Relaxed surfaces of Sr4Sb6O19 (I41/amd)

Miller indices refer to the conventional cell with roughly a = 7.4 Å, c = 31.4 Å. A slab's termination, or an adsorbate's site, needn't be the most stable one. Unless it was free, the lattice is the bulk crystal's, which may come from another functional.

A (102) slab (152 O, 48 Sb and 32 Sr atoms), relaxed in r2SCAN with the first 160 atoms held:
232
Lattice="7.396 0 0 0 34.346 0 0 0 32.7966" pbc="T T F"
Sb 1.849 29.668 11.94
Sr 1.849 12.496 11.974
Sb 5.547 12.473 11.986
Sr 5.547 29.673 11.966
O 4.073 13.777 12.098
O 7.021 13.777 12.098
O 5.547 0.095 12.197
O 5.547 8.681 12.197
O 4.134 22.338 12.152
O 6.96 22.338 12.152
Sb 3.724 9.294 12.49
Sb 7.37 9.294 12.49
Sr 0.004 26.453 12.483
Sr 3.694 26.453 12.483
O 0.436 4.842 12.829
O 3.262 4.842 12.829
O 1.849 10.033 12.842
O 1.849 18.619 12.842
O 0.375 30.575 12.884
O 3.323 30.575 12.884
Sb 1.849 6.198 13.061
O 5.547 19.077 13.061
Sb 5.547 23.371 13.061
O 5.547 27.664 13.061
O 0.375 16.166 13.238
O 3.323 16.166 13.238
O 1.849 2.362 13.279
O 0.436 7.553 13.292
O 3.262 7.553 13.292
O 1.849 28.122 13.279
Sb 3.724 3.101 13.632
Sb 7.37 3.101 13.632
Sr 0.004 20.288 13.639
Sr 3.694 20.288 13.639
O 5.547 3.714 13.924
O 5.547 12.3 13.924
O 4.134 24.403 13.969
O 6.96 24.403 13.969
O 4.073 32.964 14.024
O 7.021 32.964 14.024
Sr 1.849 34.245 14.148
Sb 5.547 34.268 14.135
Sb 1.849 17.073 14.182
Sr 5.547 17.068 14.156
O 4.091 1.277 14.375
O 7.003 1.277 14.375
O 4.091 9.864 14.375
O 7.003 9.864 14.375
O 5.547 21.919 14.417
O 5.547 30.506 14.417
Sb 0 31.161 14.73
Sb 3.698 31.161 14.73
O 1.849 6.056 15.042
O 1.849 31.816 15.042
O 0.393 18.112 15.084
O 3.305 18.112 15.084
O 0.393 26.698 15.084
O 3.305 26.698 15.084
Sr 1.849 10.907 15.303
Sb 5.547 10.902 15.278
Sb 1.849 28.053 15.324
Sr 5.547 28.076 15.311
O 0.375 29.358 15.435
O 3.323 29.358 15.435
O 0.436 3.572 15.49
O 3.262 3.572 15.49
O 1.849 15.675 15.535
O 1.849 24.262 15.535
Sr 3.702 7.687 15.82
Sr 7.392 7.687 15.82
Sb 0.026 24.874 15.827
Sb 3.672 24.874 15.827
O 4.073 11.81 16.222
O 7.021 11.81 16.222
O 4.134 20.422 16.167
O 6.96 20.422 16.167
O 5.547 25.613 16.18
O 5.547 34.199 16.18
O 1.849 0.312 16.398
Sb 1.849 4.605 16.398
O 1.849 8.898 16.398
Sb 5.547 21.778 16.398
O 5.547 9.356 16.617
O 5.547 17.943 16.617
O 4.134 23.134 16.63
O 6.96 23.134 16.63
O 4.073 31.746 16.575
O 7.021 31.746 16.575
Sr 3.702 1.523 16.976
Sr 7.392 1.523 16.976
Sb 0.026 18.681 16.969
Sb 3.672 18.681 16.969
O 0.436 5.637 17.307
O 3.262 5.637 17.307
O 1.849 19.294 17.262
O 1.849 27.881 17.262
O 0.375 14.198 17.361
O 3.323 14.198 17.361
Sb 1.849 15.503 17.473
Sr 5.547 15.479 17.485
Sr 1.849 32.648 17.493
Sb 5.547 32.653 17.519
O 0.393 16.858 17.712
O 3.305 16.858 17.712
O 0.393 25.444 17.712
O 3.305 25.444 17.712
O 1.849 3.154 17.754
O 1.849 11.74 17.754
Sb 0 12.395 18.067
Sb 3.698 12.395 18.067
O 4.091 7.933 18.422
O 7.003 7.933 18.422
O 5.547 13.05 18.38
O 5.547 21.637 18.38
O 4.091 33.692 18.422
O 7.003 33.692 18.422
Sr 1.849 9.311 18.649
Sb 1.849 26.483 18.615
Sr 5.547 26.488 18.641
Sb 5.547 9.288 18.661
O 4.073 10.592 18.773
O 7.021 10.592 18.773
O 4.134 19.153 18.827
O 6.96 19.153 18.827
O 5.547 5.496 18.872
O 5.547 31.256 18.872
Sb 3.724 6.109 19.165
Sb 7.37 6.109 19.165
Sr 0.004 23.268 19.158
Sr 3.694 23.268 19.158
O 0.436 1.657 19.504
O 3.262 1.657 19.504
O 1.849 6.847 19.517
O 1.849 15.434 19.517
O 0.375 27.39 19.559
O 3.323 27.39 19.559
Sb 1.849 3.012 19.736
O 5.547 15.892 19.736
Sb 5.547 20.185 19.736
O 5.547 24.478 19.736
O 0.375 12.98 19.912
O 3.323 12.98 19.912
O 0.436 4.368 19.967
O 3.262 4.368 19.967
O 1.849 24.937 19.954
O 1.849 33.523 19.954
Sr 0.004 17.103 20.314
Sr 3.694 17.103 20.314
Sb 3.724 34.262 20.307
Sb 7.37 34.262 20.307
O 5.547 0.528 20.599
O 5.547 9.115 20.599
O 4.134 21.218 20.644
O 6.96 21.218 20.644
O 4.073 29.778 20.699
O 7.021 29.778 20.699
Sr 5.547 13.883 20.831
Sr 1.849 31.06 20.823
Sb 5.547 31.083 20.81
Sb 1.849 13.888 20.857
O 4.079 13.021 7.745
O 7.015 13.021 7.745
Sr 1.849 14.046 8.493
Sb 5.547 13.801 8.676
O 1.849 19.205 8.975
Sr 3.706 10.807 9.303
Sr 7.388 10.807 9.303
O 4.147 14.985 9.523
O 6.947 14.985 9.523
O 1.849 12.002 9.673
O 5.547 21.172 9.755
O 1.849 22.41 9.944
O 5.547 12.36 10.008
Sb 3.712 21.782 10.348
Sb 7.382 21.782 10.348
O 0.438 8.844 10.677
O 3.26 8.844 10.677
O 0.36 17.369 10.666
O 3.338 17.369 10.666
Sr 5.547 18.625 10.732
Sb 1.849 18.664 10.767
O 1.849 14.914 11.013
O 0.403 28.875 10.974
O 3.295 28.875 10.974
O 0.366 20.054 11.127
O 3.332 20.054 11.127
Sb 3.706 15.573 11.371
Sb 7.388 15.573 11.371
O 5.547 16.239 11.719
O 5.547 24.764 11.726
O 4.076 11.16 11.8
O 7.018 11.16 11.8
O 5.547 18.797 21.048
O 5.547 27.339 21.073
O 4.068 32.449 21.058
O 7.026 32.449 21.058
Sb 3.7 27.96 21.412
Sb 7.394 27.96 21.412
O 0.349 23.49 21.719
O 3.349 23.49 21.719
O 1.849 2.893 21.831
O 1.849 28.655 21.778
O 0.402 14.603 21.852
O 3.296 14.603 21.852
Sb 1.849 24.858 22.061
Sr 5.547 24.908 22.075
O 0.364 26.188 22.123
O 3.334 26.188 22.123
O 0.347 0.364 22.203
O 3.351 0.364 22.203
Sb 3.743 21.722 22.462
Sb 7.351 21.722 22.462
O 1.849 21.302 22.698
O 5.547 31.188 22.797
Sb 1.849 1.331 22.869
O 5.547 22.526 22.904
O 4.134 17.453 22.956
O 6.96 17.453 22.956
Sb 5.547 18.692 23.009
O 1.849 31.519 23.148
O 4.141 28.56 23.27
O 6.953 28.56 23.27
O 4.159 20.114 23.402
O 6.935 20.114 23.402
Sr 0.009 32.621 23.742
Sr 3.689 32.621 23.742
O 1.849 24.458 23.877
Sb 5.547 29.709 24.101
Sr 1.849 29.401 24.287
O 1.849 0.573 24.555
O 4.089 30.504 25.052
O 7.005 30.504 25.052

A (100) slab (114 O, 36 Sb and 24 Sr atoms), relaxed in r2SCAN with the first 68 atoms held:
174
Lattice="7.396 0 0 0 30.9974 0 0 0 27.2799" pbc="T T F"
Sr 1.849 2.533 11.795
Sb 5.547 2.549 11.817
Sb 1.849 7.749 11.791
Sr 1.849 12.966 11.787
Sb 5.547 12.95 11.765
Sb 1.849 18.047 11.765
Sr 5.547 18.032 11.787
Sb 5.547 23.248 11.791
Sb 1.849 28.449 11.817
Sr 5.547 28.465 11.795
O 4.091 3.875 12.184
O 7.003 3.875 12.184
O 0.436 6.426 12.166
O 3.262 6.426 12.166
O 4.073 14.176 12.227
O 7.021 14.176 12.227
O 0.375 16.822 12.227
O 3.323 16.822 12.227
O 4.134 24.571 12.166
O 6.96 24.571 12.166
O 0.393 27.123 12.184
O 3.305 27.123 12.184
O 5.547 1.87 13.64
O 1.849 4.382 13.64
Sb 3.724 5.201 13.64
Sb 7.37 5.201 13.64
O 5.547 5.88 13.64
O 1.849 8.475 13.64
Sr 3.702 10.282 13.64
Sr 7.392 10.282 13.64
O 1.849 11.624 13.64
O 5.547 12.132 13.64
O 1.849 14.773 13.64
Sb 0 15.499 13.64
Sb 3.698 15.499 13.64
O 5.547 16.225 13.64
O 1.849 18.866 13.64
O 5.547 19.373 13.64
Sr 0.004 20.715 13.64
Sr 3.694 20.715 13.64
O 5.547 22.522 13.64
O 1.849 25.118 13.64
Sb 0.026 25.797 13.64
Sb 3.672 25.797 13.64
O 5.547 26.615 13.64
O 1.849 29.128 13.64
O 4.091 3.875 15.096
O 7.003 3.875 15.096
O 0.436 6.426 15.114
O 3.262 6.426 15.114
O 4.073 14.176 15.053
O 7.021 14.176 15.053
O 0.375 16.822 15.053
O 3.323 16.822 15.053
O 4.134 24.571 15.114
O 6.96 24.571 15.114
O 0.393 27.123 15.096
O 3.305 27.123 15.096
Sr 1.849 2.533 15.485
Sb 5.547 2.549 15.463
Sb 1.849 7.749 15.489
Sr 1.849 12.966 15.493
Sb 5.547 12.95 15.515
Sb 1.849 18.047 15.515
Sr 5.547 18.032 15.493
Sb 5.547 23.248 15.489
Sb 1.849 28.449 15.463
Sr 5.547 28.465 15.485
O 4.096 3.738 7.636
O 6.998 3.738 7.636
O 0.481 6.75 7.606
O 3.217 6.75 7.606
O 4.179 24.247 7.606
O 6.915 24.247 7.606
O 0.398 27.26 7.636
O 3.3 27.26 7.636
Sr 1.849 2.574 7.876
Sr 5.547 28.424 7.876
Sb 5.547 2.669 8.235
Sb 1.849 7.92 8.167
Sb 5.547 23.078 8.167
Sb 1.849 28.328 8.235
O 4.145 1.263 8.42
O 6.949 1.263 8.42
O 0.447 9.326 8.431
O 3.251 9.326 8.431
O 4.145 21.672 8.431
O 6.949 21.672 8.431
O 0.447 29.734 8.42
O 3.251 29.734 8.42
O 5.547 10.027 9.6
O 1.849 20.97 9.6
Sr 0.025 5.263 9.681
Sr 3.673 5.263 9.681
Sr 3.723 25.734 9.681
Sr 7.371 25.734 9.681
O 1.849 3.874 9.833
O 5.547 27.123 9.833
Sb 0 0 9.868
Sb 3.698 0 9.868
O 1.849 0.771 9.878
O 5.547 13.25 9.907
O 1.849 17.748 9.907
O 5.547 30.226 9.878
O 5.547 3.457 10.025
O 1.849 7.119 9.964
Sb 0.035 10.315 10.015
Sb 3.663 10.315 10.015
O 1.849 11.196 9.99
O 5.547 19.802 9.99
Sb 3.733 20.682 10.015
Sb 7.361 20.682 10.015
O 5.547 23.879 9.964
O 1.849 27.541 10.025
O 4.086 1.332 11.284
O 7.008 1.332 11.284
O 0.388 29.666 11.284
O 3.31 29.666 11.284
O 0.389 9.038 11.413
O 3.309 9.038 11.413
O 4.087 21.959 11.413
O 7.007 21.959 11.413
O 4.053 11.563 11.46
O 7.041 11.563 11.46
O 0.355 19.435 11.46
O 3.343 19.435 11.46
O 0.381 9.07 15.821
O 3.317 9.07 15.821
O 4.068 11.556 15.793
O 7.026 11.556 15.793
O 0.37 19.442 15.793
O 3.328 19.442 15.793
O 4.079 21.927 15.821
O 7.015 21.927 15.821
O 4.088 1.331 16.018
O 7.006 1.331 16.018
O 0.39 29.666 16.018
O 3.308 29.666 16.018
O 5.547 3.499 17.222
Sb 0.007 10.329 17.243
Sb 3.691 10.329 17.243
Sb 3.705 20.669 17.243
Sb 7.389 20.669 17.243
O 1.849 27.499 17.222
O 1.849 7.145 17.316
O 5.547 23.853 17.316
Sb 0 0 17.447
Sb 3.698 0 17.447
O 1.849 0.773 17.435
O 1.849 3.886 17.379
Sr 0.074 5.292 17.368
Sr 3.624 5.292 17.368
O 5.547 13.198 17.378
O 1.849 17.8 17.378
Sr 3.772 25.705 17.368
Sr 7.322 25.705 17.368
O 5.547 27.111 17.379
O 5.547 30.224 17.435
O 1.849 11.115 17.495
O 5.547 19.882 17.495
O 5.547 9.942 17.889
O 1.849 21.056 17.889
O 4.149 1.314 18.866
O 6.945 1.314 18.866
O 0.451 29.684 18.866
O 3.247 29.684 18.866
Sb 5.547 2.763 19.025
Sb 1.849 28.235 19.025
Sr 1.849 2.607 19.323
Sr 5.547 28.391 19.323
O 4.086 3.859 19.579
O 7.008 3.859 19.579
O 0.388 27.139 19.579
O 3.31 27.139 19.579

A (2 1 11) slab (190 O, 60 Sb and 40 Sr atoms), relaxed in r2SCAN with the first 112 atoms held:
290
Lattice="16.538 0 0 4.9614 23.8988 0 0 0 26.1164" pbc="T T F"
Sb 4.134 4.416 11.036
Sb 12.403 4.416 11.036
Sb 6.615 16.365 11.036
O 3.959 10.477 11.11
O 8.269 15.265 11.052
O 16.241 18.651 11.245
O 9.923 19.466 11.221
O 14.884 10.705 11.304
O 5.648 14.673 11.332
Sr 4.965 0.884 11.354
Sb 13.253 0.866 11.36
O 13.5 2.821 11.416
Sr 7.44 12.831 11.353
Sr 15.713 12.837 11.358
O 17.892 22.789 11.418
O 15.154 7.055 11.546
O 9.272 10.934 11.498
O 4.961 6.146 11.556
O 6.615 10.376 11.69
O 10.89 15.083 11.682
O 9.923 8.146 11.758
Sb 8.292 9.207 11.77
Sr 16.542 9.204 11.788
Sb 10.738 21.148 11.762
Sb 19.03 21.183 11.792
O 5.566 3.332 11.851
O 7.22 7.566 11.981
O 17.892 11.469 11.954
O 11.577 12.293 11.99
O 20.142 19.572 12.03
Sb 19.846 17.624 12.108
O 10.972 3.784 12.235
O 19.549 15.676 12.187
O 11.577 22.955 12.227
O 5.261 23.78 12.262
Sr 1.65 2.145 12.429
Sb 9.9 2.142 12.447
O 12.625 8.018 12.366
Sb 4.123 14.066 12.425
O 11.577 0.974 12.526
O 8.269 3.203 12.459
Sb 12.415 14.101 12.454
O 12.263 20.165 12.535
O 8.92 0.416 12.718
O 3.038 4.294 12.67
O 13.23 5.204 12.661
O 4.692 8.528 12.801
O 5.261 12.46 12.799
O 3.308 0.644 12.913
Sb 4.939 10.484 12.857
Sr 13.226 10.466 12.863
O 17.506 20.576 12.885
Sr 7.44 22.411 12.859
Sr 15.713 22.417 12.864
O 13.23 15.782 12.995
O 6.912 16.597 12.972
O 14.233 0.872 13.107
Sb 5.788 6.934 13.181
Sb 14.057 6.934 13.181
O 18.192 17.783 13.197
Sb 16.538 18.883 13.181
O 14.884 19.983 13.165
O 13.882 12.995 13.255
O 8.269 13.223 13.449
O 9.626 21.169 13.39
O 19.846 21.984 13.366
Sb 6.638 3.384 13.505
Sr 14.888 3.401 13.499
Sr 17.363 15.349 13.498
Sr 9.098 15.355 13.503
O 15.57 17.19 13.477
O 6.315 1.408 13.563
O 6.885 5.339 13.561
O 19.194 13.451 13.643
O 14.884 8.663 13.701
O 8.539 9.573 13.691
O 16.538 12.894 13.835
O 4.275 17.601 13.827
O 3.308 10.664 13.903
Sr 9.927 11.722 13.933
Sb 18.215 11.725 13.915
Sb 12.415 23.701 13.937
Sb 20.661 23.666 13.907
O 15.489 5.85 13.996
O 17.143 10.084 14.126
O 11.277 13.986 14.099
O 4.961 14.811 14.135
O 13.527 22.09 14.175
O 12.934 18.194 14.332
Sb 13.23 20.142 14.253
O 16.538 1.574 14.372
O 10.222 2.399 14.408
O 4.356 6.301 14.38
O 6.01 10.535 14.511
Sb 3.285 4.66 14.592
Sr 11.573 4.663 14.574
O 1.654 5.721 14.604
Sb 5.8 16.618 14.599
Sb 14.046 16.583 14.57
O 4.961 3.491 14.671
O 5.648 22.683 14.68
O 12.961 6.812 14.815
O 6.615 7.722 14.806
O 2.305 2.934 14.863
O 14.615 11.046 14.946
O 15.184 14.978 14.944
Sr 4.136 1.036 15.009
Sr 12.402 1.03 15.004
Sr 6.611 12.984 15.008
Sb 14.861 13.001 15.002
O 10.89 23.094 15.03
O 13.23 3.162 15.058
O 17.04 13.657 6.545
O 4.697 19.115 7.208
O 12.508 22.161 7.614
O 9.891 3.065 7.69
O 16.135 10.737 7.77
Sb 16.531 12.591 7.907
O 13.761 15.343 7.876
Sr 12.029 17.158 7.865
O 1.781 3.858 8.037
O 8.461 6.968 7.968
O 18.491 18.64 8.044
Sb 17.496 9.074 8.105
O 10.163 19.146 8.121
Sr 20.046 21.08 8.074
O 9.776 21.862 8.119
O 10.062 0.209 8.328
Sr 10.319 5.352 8.29
Sb 9.127 8.808 8.276
O 8.564 15.154 8.343
Sb 11.481 20.767 8.25
O 2.024 7.258 8.424
O 7.744 16.3 8.395
O 12.74 19.324 8.406
O 4.841 23.024 8.402
Sr 3.801 17.184 8.479
O 3.352 11.388 8.621
O 4.993 19.275 8.569
O 9.944 10.668 8.686
Sb 2.422 1.857 8.794
O 14.816 12.857 8.817
O 11.397 14.918 8.795
O 15.926 19.753 8.847
Sb 10.663 1.902 8.947
Sb 1.599 5.485 8.89
O 10.753 7.949 8.912
Sb 13.137 13.962 8.945
O 6.469 15.99 9.03
O 16.232 5.568 9.097
O 5.022 8.228 9.112
O 15.824 8.312 9.052
Sr 5.551 10.348 9.145
Sr 13.988 10.285 9.142
O 12.255 12.226 9.094
O 3.598 0.17 9.212
Sr 16.446 22.303 9.151
O 4.804 4.755 9.32
O 7.874 20.227 9.362
Sb 8.342 22.167 9.357
O 11.591 3.615 9.483
Sr 6.517 6.55 9.497
O 13.274 7.899 9.552
O 17.459 12.675 9.585
Sb 17.429 18.906 9.599
O 12.214 0.873 9.686
Sb 14.807 6.725 9.703
O 10.142 17.05 9.703
Sb 9.112 18.71 9.692
O 13.792 5.121 9.798
O 7.914 9.032 9.799
O 18.075 9.715 9.887
Sr 13.237 23.443 9.856
O 9.584 13.137 10.015
Sb 9.873 15.078 9.964
O 18.318 20.59 10.035
O 1.024 1.295 10.072
O 11.775 21.262 10.127
Sb 4.912 23.52 10.224
O 14.868 0.666 10.328
Sb 10.712 11.526 10.251
Sb 2.517 11.597 10.289
O 3.26 2.662 10.446
O 18.787 17.639 10.433
O 6.659 22.296 10.38
O 9.54 1.812 10.543
Sr 14.074 19.802 10.538
O 2.359 5.514 10.615
O 11.313 6.019 10.629
O 11.899 9.954 10.65
O 20.56 21.741 10.623
Sr 3.405 7.952 10.661
Sb 11.552 7.96 10.704
O 7.56 18.048 10.653
Sr 5.744 19.89 10.687
O 14.832 22.018 10.731
O 3.326 13.287 10.831
O 13.544 14.189 10.816
O 4.94 17.431 10.919
O 9.28 22.233 11.038
O 6.545 18.352 15.136
O 16.765 19.173 15.14
O 8.215 22.454 15.064
O 7.498 3.366 15.286
Sb 15.695 9.469 15.313
O 7.276 15.548 15.31
Sb 9.882 21.429 15.312
Sb 7.472 9.463 15.366
O 11.583 20.378 15.481
O 19.553 23.565 15.516
O 8.273 0.607 15.594
O 18.243 15.752 15.634
O 9.002 19.66 15.617
Sb 16.598 5.94 15.671
O 16.843 7.892 15.735
O 12.521 16.008 15.736
Sr 10.808 17.876 15.675
O 16.295 3.943 15.77
O 18.558 12.021 15.847
Sr 18.996 17.983 15.826
Sr 8.092 6.02 15.871
O 9.144 8.339 15.877
O 8.33 11.2 15.927
O 9.886 15.445 15.949
O 14.248 20.11 15.945
Sb 9.026 2.354 15.962
O 13.251 13.198 16.034
Sb 0.855 2.295 16.072
Sb 11.617 14.23 16.133
O 4.767 16.477 16.229
O 2.064 0.762 16.296
O 9.825 4.315 16.273
O 10.581 12.538 16.286
O 14.738 17.181 16.344
Sb 6.757 22.72 16.366
Sr 3.307 14.322 16.468
O 3.602 4.877 16.59
Sr 4.936 7.504 16.622
Sb 7.472 19.035 16.64
Sb 13.331 7.017 16.688
O 14.438 8.629 16.672
O 15.905 13.022 16.684
O 16.414 10.334 16.847
Sb 15.643 18.86 16.774
O 6.591 20.764 16.793
O 15.03 5.989 16.898
O 6.598 9.186 17.003
Sb 8.207 15.566 17.003
O 8.684 17.506 16.974
O 10.593 2.036 17.129
O 8.015 13.669 17.146
O 15.981 1.653 17.248
Sr 14.1 3.478 17.202
Sr 5.876 3.684 17.184
O 11.903 8.244 17.207
Sr 16.65 15.468 17.222
O 12.461 5.434 17.256
O 6.284 5.8 17.275
O 9.457 21.727 17.303
Sb 17.429 11.968 17.439
Sb 19.88 23.868 17.413
O 13.416 1.111 17.517
O 17.644 6.083 17.459
O 17.139 17.982 17.508
O 8.534 22.833 17.537
O 5.229 22.896 17.534
Sb 10.017 8.235 17.585
Sb 9.206 11.94 17.584
O 1.65 3.101 17.701
O 8.273 2.928 17.795
O 11.557 18.459 17.798
O 20.365 18.465 17.908
Sr 12.748 20.524 17.887
O 11.675 14.721 17.958
Sb 10.104 3.767 18.135
Sb 2.401 4.797 18.135
O 9.459 6.552 18.126
O 18.091 13.626 18.067
Sb 5.069 17.012 18.094
Sr 16.901 8.559 18.218
O 6.761 15.877 18.223
O 6.412 18.589 18.208
O 9.834 9.954 18.289
Sr 13.015 16.637 18.28
O 14.642 19.195 18.349
Sr 4.574 20.659 18.424
O 19.421 22.373 18.437
O 17.913 10.706 18.768
O 4.03 15.634 18.75
O 11.874 18.613 19.167

A (215) slab (152 O, 48 Sb and 32 Sr atoms), relaxed in r2SCAN with the first 86 atoms held:
232
Lattice="16.538 0 0 -8.269 17.5666 0 0 0 27.0758" pbc="T T F"
Sb -1.631 6.919 11.423
Sr 6.619 6.937 11.424
Sb 2.469 15.696 11.413
O -1.049 11.368 11.537
O 1.654 11.99 11.542
Sb -5.777 15.718 11.453
O 8.269 4.917 11.566
O -4.31 14.396 11.793
O 1.357 17.282 11.781
O 1.954 5.671 11.902
Sb 0.023 12.973 11.942
O 6.319 2.829 11.995
Sr 4.133 4.179 11.956
Sr 12.405 4.183 11.963
Sr 8.273 12.963 11.957
O 4.356 11.647 12.061
O 6.615 14.537 12.057
O -1.384 8.717 12.191
O 0 3.596 12.271
O -1.654 14.089 12.296
O 1.003 14.678 12.322
Sb 9.923 1.557 12.422
Sb -2.481 10.34 12.422
Sb 5.788 10.34 12.422
O 10.574 6.002 12.522
O 13.23 6.591 12.548
O -4.961 17.085 12.572
O -3.577 11.963 12.653
O 13.527 0.285 12.849
O 4.961 6.143 12.787
O 7.22 9.033 12.783
Sr 3.304 7.717 12.886
Sb 11.554 7.708 12.902
O -6.915 15.009 12.942
Sr -0.829 16.498 12.881
Sr 7.444 16.501 12.888
O 10.219 3.398 13.062
O -0.651 6.284 13.051
O 9.923 8.691 13.302
O -3.913 9.313 13.306
O 3.308 15.764 13.277
Sb 0.815 4.963 13.391
Sb 9.107 4.984 13.431
Sr 4.957 13.744 13.42
Sb -3.33 13.762 13.421
O 5.648 0.652 13.536
O 8.269 1.306 13.493
O 6.615 11.759 13.539
O 2.34 3.765 13.75
O 7.969 6.615 13.671
Sb 6.615 2.335 13.881
O 4.692 9.628 13.898
O 0.27 12.609 13.864
O 10.89 0.906 14.012
O -3.008 15.622 14.091
O 7.583 4.019 14.226
O -1.654 10.478 14.223
O 4.961 3.365 14.269
Sr 0.004 8.494 14.342
Sb 8.292 8.476 14.341
Sb -4.146 17.253 14.331
Sb 4.146 17.275 14.371
O 1.654 6.474 14.485
O 8.874 12.925 14.456
O -4.961 13.547 14.46
O 3.011 1.273 14.7
O 5.613 15.953 14.711
O 11.876 7.228 14.82
O -0.297 4.386 14.913
Sr -2.483 5.736 14.874
Sr 5.79 5.74 14.881
Sb -6.592 14.53 14.86
Sr 1.658 14.52 14.876
O -2.259 13.204 14.979
O 0 16.094 14.975
O 8.539 10.274 15.109
O 9.923 5.153 15.19
O 8.269 15.646 15.214
O -5.613 16.235 15.24
Sb 3.308 3.114 15.34
Sb -0.827 11.897 15.34
Sb 7.442 11.897 15.34
O 3.959 7.559 15.44
O 13.23 1.075 15.491
O 6.615 8.148 15.466
O 6.346 13.52 15.571
O -3.713 16.676 7.164
O 4.178 4.121 7.327
O 7.206 11.469 7.354
O -0.1 14.553 7.372
O -6.317 15.087 7.414
O -3.301 9.719 7.987
Sb -5.312 16.558 8.036
O -0.666 1.587 8.088
Sr 2.028 3.009 8.211
O 1.729 0.445 8.28
O 2.45 6.265 8.25
O -4.716 10.2 8.408
O 9.921 12.497 8.39
Sr 13.355 5.435 8.523
O 11.7 7.219 8.458
O 5.424 9.785 8.646
Sr -2.279 15.099 8.557
O 15.05 2.575 8.699
Sb 4.362 5.355 8.687
O 2.298 12.753 8.749
Sb 9.02 14.084 8.675
O 7.984 15.857 8.74
O -2.964 13.001 8.817
Sb 1.016 14.12 8.755
O 5.037 7.189 8.948
O 8.613 4.119 9.03
Sr -1.574 11.244 9.046
Sb 6.425 11.478 8.996
O 12.756 1.223 9.104
Sr 10.59 2.434 9.069
O 6.528 2.126 9.337
O 0.454 4.494 9.425
O 4.857 12.554 9.381
Sb 0.044 0.162 9.508
Sb 12.421 8.637 9.493
O 7.405 13.288 9.451
Sb 4.092 8.809 9.607
O 1.667 15.683 9.588
O 11.684 4.434 9.698
Sr 9.99 6.007 9.836
O -2.553 7.494 9.813
O 2.918 10.331 9.793
O -4.704 16.173 9.804
O 3.066 4.532 9.902
Sr 5.707 15.004 9.896
O 5.83 4.879 9.979
Sb 1.598 6.056 9.992
O -0.282 13.449 9.994
Sr -4.755 12.345 10.069
O 0.561 1.876 10.329
O 0.027 7.128 10.337
Sb 7.422 3.431 10.391
O -6.638 14.255 10.416
Sb -0.755 3.352 10.545
O 2.745 7.697 10.463
Sb 3.252 12.146 10.466
O 6.648 17.4 10.508
O -3.285 10.137 10.609
O -1.945 5.024 10.69
O 4.001 16.629 10.669
Sb 13.196 0.824 10.91
O 8.933 2.165 10.864
O 6.897 10.996 10.859
O 11.255 8.123 10.984
O -7.269 16.903 11.003
O 3.518 14.043 11.083
O 14.221 2.475 11.347
O 4.99 8.882 11.327
O 11.57 1.845 11.41
O -1.606 7.66 15.71
O 6.841 1.887 15.791
Sr -3.281 9.237 15.759
Sb 4.958 9.259 15.836
O 0.572 10.568 15.768
O 2.919 16.574 15.828
Sr 0.86 0.511 15.863
Sr 9.025 0.587 15.867
O 3.61 4.959 15.966
O 9.266 7.912 15.964
O -3.366 17.212 16.184
Sb 2.483 6.527 16.316
Sb 10.688 6.526 16.344
O 3.335 10.222 16.265
O 6.029 10.866 16.258
Sb 6.588 15.308 16.314
O -0.948 2.181 16.431
O 1.695 2.84 16.387
Sr -1.629 15.305 16.354
O 0.027 13.29 16.452
O 1.403 8.178 16.624
O 12.267 5.36 16.681
O -2.019 11.244 16.807
O -6.301 14.134 16.816
O 4.371 2.542 16.924
Sb 0.022 3.856 16.875
O 6.936 17.14 16.943
O 0.969 5.589 17.098
O 8.301 12.127 17.082
Sb 14.075 1.22 17.234
Sb 5.702 1.08 17.253
O -1.662 4.88 17.284
Sb 1.702 10.044 17.333
Sr 9.831 10.1 17.294
O 2.264 14.472 17.329
O 11.578 8.177 17.368
O 4.957 15.049 17.425
O 12.931 2.791 17.616
Sb 3.35 16.046 17.641
O 7.31 0.197 17.727
Sr 7.68 7.322 17.84
O 5.311 8.73 17.782
O 9.747 6.095 17.916
Sr -0.711 7.279 17.86
O 12.491 0.158 18.005
O 2.002 11.835 18.034
O 7.479 14.746 17.969
Sr -5.051 16.23 17.995
O 1.579 0.268 18.082
O 3.349 6.586 18.095
Sb 13.169 4.66 18.23
O -2.515 8.995 18.215
Sb 0.853 13.348 18.28
Sb 9.052 13.669 18.322
O 0.019 9.697 18.416
O -0.26 15.058 18.413
O 8.217 9.314 18.62
Sr 2.587 2.282 18.699
O 0.42 3.419 18.677
Sb -1.589 10.785 18.656
Sr 6.764 11.019 18.736
O 4.616 0.682 18.776
O -2.976 6.489 18.918
O 2.647 9.347 18.925
O 2.154 16.735 19.048
O 14.614 1.158 19.105
Sb 4.03 8.052 19.137
Sb 12.519 8.138 19.131
O -0.624 12.404 19.106
Sr 8.057 16.937 19.215
O -6.726 15.078 19.348
O 8.734 12.324 19.572
Sr 12.408 1.756 19.848
O 12.538 4.092 19.893
O -2.928 10.956 19.917
O 1.513 14.094 20.007
Sb 0.616 15.837 19.954
